Relaxed surfaces of La2SiGe (P21/m)

Miller indices refer to the conventional cell with roughly a = 9.1 Å, b = 4.1 Å, c = 6.1 Å, beta = 112.0°. A slab's termination, or an adsorbate's site, needn't be the most stable one. Unless it was free, the lattice is the bulk crystal's, which may come from another functional.

A (001) slab (4 Ge, 8 La and 4 Si atoms, net moment 1.6 μB), relaxed in r2SCAN:
16
Lattice="4.0626 0 0 0 9.1507 0 0 0 24.5727" pbc="T T F"
La 1.016 2.332 7.889
La 1.016 6.831 7.895
Ge 3.047 0.004 8.586
Si 3.047 4.582 8.657
Si 1.016 0.006 10.195
Ge 1.016 4.581 10.262
La 3.047 2.266 11.017
La 3.047 6.897 11.037
La 1.016 9.129 13.536
La 1.016 4.609 13.556
Ge 3.047 2.294 14.31
Si 3.047 6.869 14.378
Si 1.016 2.293 15.915
Ge 1.016 6.871 15.987
La 3.047 0.044 16.678
La 3.047 4.543 16.684

A (10-2) slab (8 Ge, 16 La and 8 Si atoms, net moment 6.3 μB), relaxed in r2SCAN:
32
Lattice="4.0626 0 0 0 16.9921 0 0 0 27.8832" pbc="T T F"
La 1.016 0.824 8.029
Ge 3.047 15.438 8.078
La 3.047 12.629 9.278
Si 3.047 2.673 9.437
La 1.016 5.007 9.389
Si 1.016 14.978 9.547
La 1.016 9.435 10.739
Ge 3.047 6.961 10.795
Ge 1.016 2.18 10.96
La 3.047 16.772 11.053
Si 3.047 11.327 12.237
Si 1.016 6.458 12.283
La 3.047 4.065 12.436
La 1.016 13.751 12.459
Ge 1.016 10.76 13.75
La 3.047 8.325 13.767
La 1.016 1.051 14.116
Ge 3.047 15.608 14.133
La 1.016 5.311 15.447
La 3.047 12.617 15.425
Si 3.047 2.917 15.601
Si 1.016 15.041 15.646
La 1.016 9.596 16.83
Ge 3.047 7.195 16.923
Ge 1.016 2.415 17.088
La 3.047 16.933 17.144
Si 3.047 11.39 18.336
Si 1.016 6.702 18.446
La 3.047 4.369 18.494
La 1.016 13.738 18.605
Ge 1.016 10.93 19.805
La 3.047 8.551 19.855

A (001) slab (4 Ge, 8 La and 4 Si atoms, net moment 0.4 μB), relaxed in RPBE:
16
Lattice="4.0988 0 0 0 9.2823 0 0 0 24.5273" pbc="T T F"
La 1.025 2.365 7.871
La 1.025 6.913 7.88
Ge 3.074 9.278 8.52
Si 3.074 4.64 8.611
Si 1.025 9.281 10.191
Ge 1.025 4.638 10.266
La 3.074 2.283 10.974
La 3.074 6.995 10.998
La 1.025 9.248 13.529
La 1.025 4.678 13.553
Ge 3.074 2.323 14.261
Si 3.074 6.962 14.336
Si 1.025 2.32 15.916
Ge 1.025 6.965 16.007
La 3.074 0.048 16.647
La 3.074 4.595 16.656

A (001) slab with N added as an adsorbate (8 Ge, 16 La, 1 N and 8 Si atoms, net moment 1.6 μB), relaxed in RPBE with the first 16 atoms held:
33
Lattice="8.1977 0 0 0 9.2823 0 0 0 24.5273" pbc="T T F"
La 1.025 2.365 6.621
La 5.124 2.365 6.621
La 1.025 6.913 6.63
La 5.124 6.913 6.63
Ge 3.074 9.278 7.27
Ge 7.173 9.278 7.27
Si 3.074 4.64 7.361
Si 7.173 4.64 7.361
Si 1.025 9.281 8.941
Si 5.124 9.281 8.941
Ge 1.025 4.638 9.016
Ge 5.124 4.638 9.016
La 3.074 2.283 9.724
La 7.173 2.283 9.724
La 3.074 6.995 9.748
La 7.173 6.995 9.748
La 1.025 9.21 12.195
La 1.025 4.697 12.343
La 5.124 4.692 12.302
La 5.124 9.233 12.274
Ge 3.074 2.286 13.004
Ge 7.174 2.286 13.004
Si 3.082 6.979 13.092
Si 7.165 6.979 13.092
Si 1.025 2.471 14.566
Si 5.124 2.355 14.657
Ge 1.025 7.021 14.753
Ge 5.124 7.016 14.762
La 3.121 4.652 15.398
La 7.126 4.652 15.398
La 2.96 0.181 15.485
La 7.287 0.181 15.485
N 1.025 1.444 16.004
